Relaxed structures: amorphous Si72Sr28 oxynitride with 13% N

A learned potential made each cell by melting and quenching, and DFT then relaxed it at 0 K.

A cell of the glass, with its volume free (N8O55Si28Sr11), relaxed in r2SCAN+rVV10:
102
Lattice="11.3413 0 0 0 11.3413 0 0 0 11.3413" pbc="T T T"
Sr 10.162 4.556 0.114
Si 5.967 1.385 0.322
O 3.005 1.904 0.337
O 7.579 1.242 0.382
O 7.392 6.779 0.362
O 10.771 6.998 0.418
Si 0.833 7.775 0.376
O 3.184 10.696 0.379
Si 3.802 3.298 0.505
O 0.793 0.437 0.729
N 5.466 2.95 0.753
O 1.213 4.799 0.85
Si 4.618 10.289 0.991
Si 2.355 0.607 1.117
O 8.65 10.315 1.066
O 5.433 0.3 1.501
Si 7.018 6.584 1.926
Sr 3.459 6.751 1.927
O 1.359 8.17 1.867
O 7.854 3.734 1.988
O 3.324 3.903 1.98
O 5.897 5.404 2.133
Sr 9.607 8.409 2.077
Si 6.18 3.718 2.154
Si 1.711 4.01 2.167
O 4.424 9.234 2.21
O 0.905 2.623 2.29
O 8.469 6.174 2.584
O 6.645 7.983 2.649
O 2.679 0.473 2.681
Sr 7.86 0.406 2.948
O 9.994 1.305 3.107
N 10.281 4.187 3.088
Si 8.672 4.619 3.138
Si 10.92 2.525 3.297
Si 5.499 8.887 3.442
O 1.523 4.953 3.469
N 5.774 3.041 3.62
Sr 1.382 10.021 3.654
O 8.836 9.913 4.007
O 5.987 10.266 4.082
Si 0.147 4.607 4.35
Sr 4.363 0.904 4.445
N 4.624 7.777 4.402
O 7.865 4.588 4.528
O 10.766 8.343 4.548
O 0.246 2.989 4.758
Si 6.354 3.996 4.901
O 1.841 7.726 5.115
Si 9.962 9.732 5.095
O 5.401 5.284 5.314
N 11.152 5.734 5.446
O 3.249 9.926 5.411
O 11.092 10.818 5.368
Si 0.295 7.295 5.51
Si 3.325 8.332 5.489
Si 5.343 6.856 5.741
O 6.629 3.096 6.168
N 6.692 7.498 6.456
Sr 6.704 10.123 6.514
O 9.233 9.39 6.562
O 3.967 7.341 6.68
O 5.252 1.004 6.857
O 7.873 0.893 7.045
O 11.252 7.717 7.048
Si 6.593 1.865 7.214
Sr 10.314 0.754 7.444
Sr 10.27 5.037 7.748
Si 9.979 8.475 7.7
O 7.459 5.216 7.827
Si 7.332 6.849 7.831
O 11.194 2.886 7.867
O 8.887 7.366 8.168
Sr 3.258 0.457 8.44
O 2.057 9.285 8.478
O 6.658 2.721 8.642
O 5.321 9.978 8.578
O 2.422 2.582 8.698
O 10.576 9.432 8.815
Si 0.977 3.157 9.008
Si 7.351 4.124 9.093
O 6.474 7.256 9.197
Sr 3.832 7.954 9.165
N 0.823 0.13 9.325
Si 0.807 9.804 9.334
N 0.87 4.841 9.446
O 8.845 4.024 9.613
Si 6.023 10.52 9.88
O 7.645 10.647 9.914
O 6.367 4.862 10.183
O 5.426 0.707 10.272
O 0.301 2.516 10.476
O 9.86 0.617 10.626
Si 0.142 0.902 10.618
Si 6.206 6.425 10.595
Si 1.869 5.21 10.686
O 3.352 4.457 10.81
O 0.785 9.114 10.818
O 2.069 6.837 10.992
O 4.816 6.853 11.217
O 5.516 9.612 11.165
Si 8.515 11.293 11.17

A cell of the glass, with its volume free (N8O53Si27Sr11), relaxed in r2SCAN+rVV10:
99
Lattice="11.472 0 0 0 11.472 0 0 0 11.472" pbc="T T T"
O 3.012 5.081 0.032
N 8.225 6.329 0.011
Si 4.107 3.897 0.25
O 9.48 3.099 0.41
O 7.883 10.337 0.445
O 5.472 0.676 0.495
O 1.205 9.55 0.821
O 5.53 4.458 0.852
N 3.444 2.623 1.043
O 2.975 11.409 1.09
Sr 9.78 0.266 1.286
Si 4.065 1.114 1.294
Si 1.374 11.126 1.328
O 0.947 5.309 1.575
Si 8.433 6.328 1.637
Si 9.074 3.455 1.921
O 10.044 6.379 1.895
N 7.911 4.719 2.15
Si 6.233 4.604 2.307
O 8.355 2.048 2.426
Sr 6.597 10.238 2.408
N 0.625 0.3 2.638
Si 11.137 5.441 2.599
O 7.682 7.461 2.581
Sr 1.484 2.703 2.769
O 4.564 0.923 2.86
N 10.428 3.858 2.98
O 5.601 5.953 2.964
O 5.786 3.333 3.191
O 8.937 11.32 3.642
Si 6.469 7.215 3.713
O 5.581 8.558 3.797
Si 8.254 1.273 3.885
Si 5.327 1.931 3.9
O 0.167 6.133 3.944
O 6.679 1.033 4.189
O 2.153 4.376 4.502
Si 10.301 3.255 4.669
O 2.57 6.952 4.657
O 0.086 2.261 4.91
O 8.966 2.317 4.882
Si 1.48 5.827 4.868
Sr 11.177 11.205 4.865
Sr 4.537 5.147 5.075
O 6.903 6.566 5.093
N 4.435 2.361 5.206
Sr 3.508 8.845 5.445
O 10.128 4.504 5.666
Sr 1.797 2.924 6.418
O 0.904 5.624 6.406
O 4.365 6.888 6.632
O 1.591 10.171 6.684
Si 4.967 2.233 6.75
Si 10.958 4.976 7.031
O 6.508 2.059 7.131
Sr 7.964 7.137 7.175
O 9.084 9.257 7.193
O 8.347 0.366 7.352
O 4.566 3.711 7.439
O 3.947 1.168 7.494
O 11.446 3.623 7.751
O 10.872 11.125 7.81
O 10.077 6.009 7.872
Si 9.281 10.622 7.941
Si 3.925 6.984 8.127
Si 0.937 10.579 8.086
Si 7.575 1.491 8.243
O 2.488 7.714 8.41
O 1.604 0.589 8.586
Si 3.033 1.27 8.832
O 5.002 8.03 8.787
O 8.536 2.555 8.928
Si 3.922 4.008 8.9
O 3.638 5.567 8.894
O 2.683 2.895 8.973
O 6.93 6.07 9.22
O 6.532 0.987 9.463
N 0.996 9.535 9.509
O 8.923 10.803 9.532
Sr 10.919 2.588 9.779
Si 2.059 8.24 9.888
O 7.975 8.422 9.859
O 3.905 0.672 10.014
Sr 10.367 6.803 10.134
O 4.793 3.601 10.199
O 5.548 10.141 10.22
Si 4.932 8.662 10.277
Si 5.448 0.253 10.381
Si 7.186 7.082 10.445
Sr 7.42 4.014 10.491
O 0.392 4.698 10.577
O 3.387 8.687 10.718
Si 8.702 9.663 10.7
O 1.363 7.06 10.824
Si 0.202 9.92 11.02
O 5.844 7.711 11.211
N 10.217 9.205 11.223
O 0.389 0.115 11.349
Si 1.435 5.495 11.459

A cell of the glass, with its volume free (N8O54Si28Sr10), relaxed in r2SCAN+rVV10:
100
Lattice="11.3439 0 0 0 11.3439 0 0 0 11.3439" pbc="T T T"
Sr 8.453 3.293 0.043
Sr 1.904 3.676 0.053
O 5.247 6.526 0.483
O 7.288 1.21 0.617
Si 8.118 11.201 0.644
Sr 0.01 7.164 0.84
N 9.847 0.146 0.858
O 3.523 8.992 0.885
O 8.559 7.246 1.145
O 1.958 5.862 1.177
O 2.746 0.303 1.398
O 7.576 9.979 1.608
O 10.548 2.565 1.909
O 9.526 5.015 1.908
Si 5.5 6.502 2.096
Si 10.426 0.938 2.262
O 6.908 5.699 2.342
O 2.351 3.339 2.375
Si 8.446 6.216 2.452
Si 3.908 9.088 2.459
O 4.998 10.453 2.463
Si 2.709 6.001 2.575
N 5.427 8.115 2.618
O 4.28 5.597 2.661
Si 6.378 9.567 2.685
O 0.472 0.342 2.838
O 0.241 8.534 2.797
Si 2.114 0.111 2.871
Si 10.052 3.791 2.871
O 2.819 7.665 2.924
O 9.208 0.747 3.359
N 2.63 9.928 3.387
O 8.678 3.307 3.56
Si 2.926 2.81 3.735
Si 1.568 8.592 3.703
Sr 9.344 9.325 3.685
O 8.967 6.827 3.8
O 2.756 1.17 3.94
O 4.531 2.978 3.922
O 1.85 5.683 3.891
O 11.086 4.176 3.998
O 7.012 9.849 4.1
Si 8.401 1.857 4.337
N 6.801 1.784 4.669
Sr 5.124 11.275 4.799
Si 5.804 3.081 4.929
Si 1.051 4.702 4.884
O 2.093 3.419 5.065
O 6.529 4.59 5.082
O 1.391 8.249 5.234
O 9.431 2.026 5.588
O 9.322 9.642 5.977
Sr 9.178 4.665 6.054
O 0.418 5.378 6.154
O 5.032 3.322 6.424
Si 5.653 4.887 6.499
O 4.619 6.046 6.563
Sr 10.874 7.855 6.737
O 4.572 9.689 6.715
O 0.384 1.071 6.762
O 6.888 10.869 6.813
Si 10.225 1.483 6.934
Sr 3.156 7.854 6.896
Si 8.442 10.386 7.072
Sr 2.507 2.006 7.323
O 9.219 0.38 7.607
O 6.895 4.874 7.617
Si 5.422 10.698 7.599
O 4.693 0.767 7.76
O 10.099 2.933 7.785
O 9.626 6.092 7.872
O 1.133 9.048 8.069
O 8.252 9.282 8.297
O 1.161 2.912 9.098
O 5.877 10.227 9.137
Si 10.934 3.136 9.202
Si 6.664 4.909 9.247
Si 9.636 5.752 9.413
O 5.396 5.937 9.387
Si 1.066 9.692 9.498
Si 7.284 9.517 9.563
O 6.497 3.457 9.871
O 4.068 8.092 9.901
O 11.069 10.528 9.895
Sr 5.573 1.334 10.056
O 10.16 1.84 10.066
N 10.547 4.523 10.085
N 7.992 5.59 10.12
N 2.504 10.513 10.149
O 9.744 7.272 10.254
Si 5.368 7.209 10.379
N 6.881 8.088 10.393
O 8.094 10.551 10.493
O 1.435 8.379 10.566
O 3.349 1.778 10.666
Si 10.782 0.519 10.786
Si 2.985 8.973 10.765
Si 8.205 7.107 10.879
Si 2.445 0.572 11.167
O 0.878 1.07 11.298

A cell of the glass, with its volume free (N8O53Si27Sr11), relaxed in r2SCAN+rVV10:
99
Lattice="11.3127 0 0 0 11.3127 0 0 0 11.3127" pbc="T T T"
Sr 3.465 0.277 0
O 4.179 5.551 0.037
Si 7.301 0.133 0.083
Si 2.495 8.501 0.204
O 10.308 1.653 0.511
O 3.514 3.189 0.685
Si 10.132 6.762 0.836
O 8.556 10.792 0.891
O 8.568 6.495 1
O 0.919 3.453 1.055
O 6.122 0.194 1.217
Si 4.356 4.495 1.303
Si 10.784 2.835 1.504
O 5.869 4.484 1.734
O 9.646 3.902 1.798
N 2.611 8.457 1.937
O 10.936 6.852 2.28
O 9.816 9.089 2.265
O 5.025 9.621 2.337
Si 8.877 10.395 2.456
O 3.41 4.809 2.648
Si 6.146 10.748 2.709
N 1.442 11.133 2.684
O 11.291 2.194 2.946
Sr 7.716 4.974 2.987
Si 3.966 8.628 3.002
Si 1.752 9.55 3.077
O 9.888 0.142 3.189
Si 10.529 8.103 3.281
N 7.512 10.057 3.326
Si 0.141 0.594 3.355
O 7.469 2.528 3.578
O 4.744 2.73 3.623
Sr 1.013 5.09 3.689
O 5.548 0.473 3.831
O 4.775 7.454 3.771
O 0.568 8.739 3.862
Si 3.836 3.996 4.043
O 3.093 9.521 4.105
Si 6.113 2.029 4.252
O 9.514 7.661 4.442
O 10.008 5.067 4.617
Sr 3.109 0.887 4.714
Sr 9.584 2.612 4.743
O 2.544 3.427 4.787
O 4.77 5.05 4.899
O 2.527 6.48 4.932
O 0.333 0.755 4.972
Si 4.09 6.586 5.063
O 7.701 6.159 5.431
Si 9.321 6.295 5.388
Sr 6.879 8.499 5.499
N 6.071 2.262 5.905
O 4.87 7.164 6.349
Si 0.521 1.009 6.612
O 9.953 6.827 6.799
O 2.104 0.903 6.887
O 8.673 2 6.991
N 11.26 2.538 6.976
Sr 6.189 4.912 7.008
Si 7.043 1.768 7.133
O 10.918 11.098 7.241
O 9.395 4.465 7.4
O 6.822 0.235 7.641
Si 9.873 2.922 7.823
Sr 2.302 3.124 8.013
O 6.31 8.982 8.033
Si 9.92 5.858 8.115
O 8.736 9.815 8.177
O 6.7 2.757 8.399
Si 7.168 10.237 8.493
Si 10.202 10.46 8.513
Sr 4.24 7.823 8.603
O 4.188 4.765 8.66
O 0.157 5.776 8.699
O 11.154 9.241 9.03
O 8.904 6.272 9.259
N 9.831 2.939 9.479
O 5.994 6.345 9.609
O 9.94 0.166 9.733
Si 6.306 2.292 9.925
Si 5.028 5.108 9.992
O 5.158 1.234 10.051
O 7.036 10.368 10.149
Si 0.818 5.826 10.196
O 2.016 1.968 10.273
O 1.838 4.576 10.271
Si 9.523 1.607 10.382
Sr 7.641 7.882 10.424
O 5.979 3.819 10.467
N 1.503 7.382 10.504
Si 0.304 8.669 10.451
N 7.753 1.628 10.712
O 3.802 8.995 10.756
Sr 8.387 4.455 10.912
Si 2.055 3.233 11.223
O 10.283 8.129 11.218
O 10.915 5.621 11.282
O 1.279 9.682 11.287

A cell of the glass, with its volume free (N8O55Si28Sr11), relaxed in r2SCAN+rVV10:
102
Lattice="11.3966 0 0 0 11.3966 0 0 0 11.3966" pbc="T T T"
O 4.054 0.898 0
O 5.217 3.557 0.109
Sr 2.279 5.549 0.155
Sr 0.278 10.192 0.237
Si 6.272 4.728 0.274
O 10.282 7.426 0.34
Si 10.993 3.513 0.635
O 7.74 4.075 0.606
O 9.206 9.774 0.679
Si 4.112 8.76 0.812
O 7.619 7.598 1.028
Si 9.114 8.259 1.16
N 2.867 9.651 1.447
O 9.804 2.702 1.495
O 5.85 5.695 1.516
O 0.494 4.304 1.751
Si 8.327 3.259 1.862
Sr 4.29 2.173 2.021
Si 6.409 7.128 1.993
O 5.187 8.217 1.989
O 7.331 1.944 2.052
O 3.001 4.278 2.255
O 0.481 9.108 2.533
O 9.439 8.123 2.736
Si 1.592 3.895 2.928
Si 2.039 9.612 2.88
O 1.578 2.217 2.97
O 8.226 4.118 3.236
O 5.792 0.25 3.374
O 1.786 11.156 3.42
Si 7.126 1.102 3.486
O 8.52 0.249 3.574
O 6.869 7.034 3.551
Si 10.748 8.536 3.593
Si 1.173 1.076 4.038
O 2.673 8.85 4.122
Sr 4.934 9.464 4.192
O 10.955 1.013 4.324
O 1.215 4.434 4.374
O 11.216 7.306 4.446
O 10.296 9.843 4.487
Si 9.733 11.339 4.603
N 6.972 2.298 4.751
Si 7.812 3.848 4.809
Si 6.119 6.59 4.942
Sr 2.126 6.668 5.041
O 4.612 7.039 4.956
N 6.6 5.007 5.409
O 1.762 1.476 5.511
O 4.316 1.936 5.503
O 9.076 3.964 5.773
Si 5.869 1.97 6.006
O 6.889 7.616 6.037
O 9.105 0.168 6.074
Sr 9.603 6.615 6.097
Sr 0.026 3.214 6.21
Si 2.995 1.953 6.499
O 6.055 0.581 6.778
Si 6.161 4.699 7.054
O 8.523 9.124 7.138
O 6.06 3.072 7.224
N 2.794 3.34 7.328
N 0.014 7.77 7.29
O 11.131 5.179 7.436
Si 7.037 8.524 7.365
O 4.773 5.355 7.527
Si 9.093 10.686 7.459
O 3.106 0.656 7.568
N 2.309 6.249 7.573
O 5.921 9.696 7.59
O 10.655 10.491 7.77
Si 3.158 4.858 7.95
O 7.374 5.199 8.033
Si 0.683 6.39 7.982
Si 0.096 9.149 8.137
O 1.632 9.775 8.083
Si 6.471 11.202 8.135
O 11.124 2.311 8.601
Si 2.349 11.097 8.643
N 8.052 11.303 8.592
O 6.644 7.624 8.669
Sr 9.555 4.085 8.888
Sr 4.003 7.725 8.878
Si 7.508 6.348 9.262
N 9.094 6.684 9.358
O 5.648 0.285 9.487
Sr 4.16 2.573 9.608
O 3.296 4.766 9.577
O 3.484 10.35 9.555
O 1.464 0.568 9.676
O 0.458 6.442 9.69
O 11.002 8.827 9.713
Si 0.123 1.549 9.938
Si 10.458 7.254 10.111
O 6.53 5.7 10.387
O 10.422 0.598 10.618
Si 4.559 11.041 10.586
O 10.347 4.49 11
Sr 8.195 0.207 11.115
O 0.637 2.494 11.229
O 3.685 7.552 11.228
O 5.188 9.773 11.357

A cell of the glass, with its volume free (N8O52Si27Sr10), relaxed in r2SCAN+rVV10:
97
Lattice="11.135 0 0 0 11.135 0 0 0 11.135" pbc="T T T"
O 3.478 9.302 0.167
N 2.141 0.311 0.346
Si 1.716 1.927 0.439
Si 3.706 10.883 0.534
Si 10.141 3.275 0.667
O 4.911 6.23 0.692
O 0.065 1.969 0.794
Sr 2.293 5.197 0.825
O 11 4.55 1.161
O 7.37 9.554 1.282
O 6.815 1.585 1.402
Sr 0.813 8.882 1.374
O 2.417 2.884 1.501
O 9.486 7.961 1.78
O 8.967 3.225 1.992
O 6.985 7.018 2.12
O 4.183 11.104 2.118
Si 5.379 6.747 2.159
Si 7.975 8.366 2.164
Si 7.559 2.598 2.49
O 2.037 6.97 2.654
O 4.569 8.056 2.679
Sr 9.678 5.668 2.831
O 6.415 3.627 2.951
O 4.802 5.577 3.135
O 2.456 9.51 3.194
Sr 6.381 10.797 3.23
Sr 0.786 2.319 3.28
O 10.229 0.611 3.432
Si 3.057 7.976 3.408
Si 3.326 10.871 3.579
O 7.844 8.957 3.73
O 7.846 1.673 3.814
Si 5.321 4.284 3.999
O 2.381 0.886 4.12
Si 9.249 1.124 4.542
O 0.043 4.414 4.525
O 4.046 3.498 4.555
O 4.474 10.642 4.702
N 8.265 6.579 4.774
O 3.158 7.649 4.957
Si 8.168 8.146 5.12
Sr 2.435 5.409 5.175
O 8.559 4.108 5.257
O 6.121 4.879 5.265
O 8.569 11.134 5.537
Si 10.12 3.885 5.629
N 10.103 2.157 5.702
Si 7.599 5.372 5.665
O 9.577 8.744 5.756
Sr 3.562 1.581 6.162
O 6.989 8.622 6.257
Si 9.491 10.18 6.475
O 10.903 10.9 6.787
O 10.409 4.72 7
Sr 4.053 8.467 6.981
Si 10.76 1.421 7.098
O 3.792 6.034 7.112
O 7.504 5.711 7.265
N 1.109 1.978 7.52
O 2.825 3.757 7.82
O 5.364 3.937 7.796
Si 7.273 9.092 7.786
O 8.637 9.987 7.862
O 5.529 1.38 8.098
Si 4.025 4.829 8.096
O 3.619 10.86 8.195
O 7.722 2.818 8.253
O 0.275 6.878 8.307
O 9.804 1.3 8.449
Si 10.669 5.426 8.431
O 6.072 9.967 8.375
Si 6.152 2.813 8.603
Si 1.525 3.157 8.619
Si 7.779 6.215 8.756
O 7.681 7.875 8.783
O 2.203 8.713 8.758
Si 5.021 0.018 8.884
O 0.598 4.418 9.124
Sr 1.368 11.019 9.095
O 9.278 5.794 9.19
Si 8.734 2.141 9.372
Si 0.889 7.885 9.446
N 4.645 7.7 9.501
O 4.093 5.087 9.716
O 6.661 5.776 9.834
O 1.962 2.492 10.029
O 11 9.047 9.96
O 7.759 0.908 10.127
Si 3.187 8.176 10.136
O 5.989 2.803 10.241
Si 5.138 6.292 10.199
N 9.29 3.209 10.428
Sr 8.744 9.687 10.48
N 5.089 0.279 10.631
N 1.827 7.279 10.711
Si 6.389 1.387 10.967
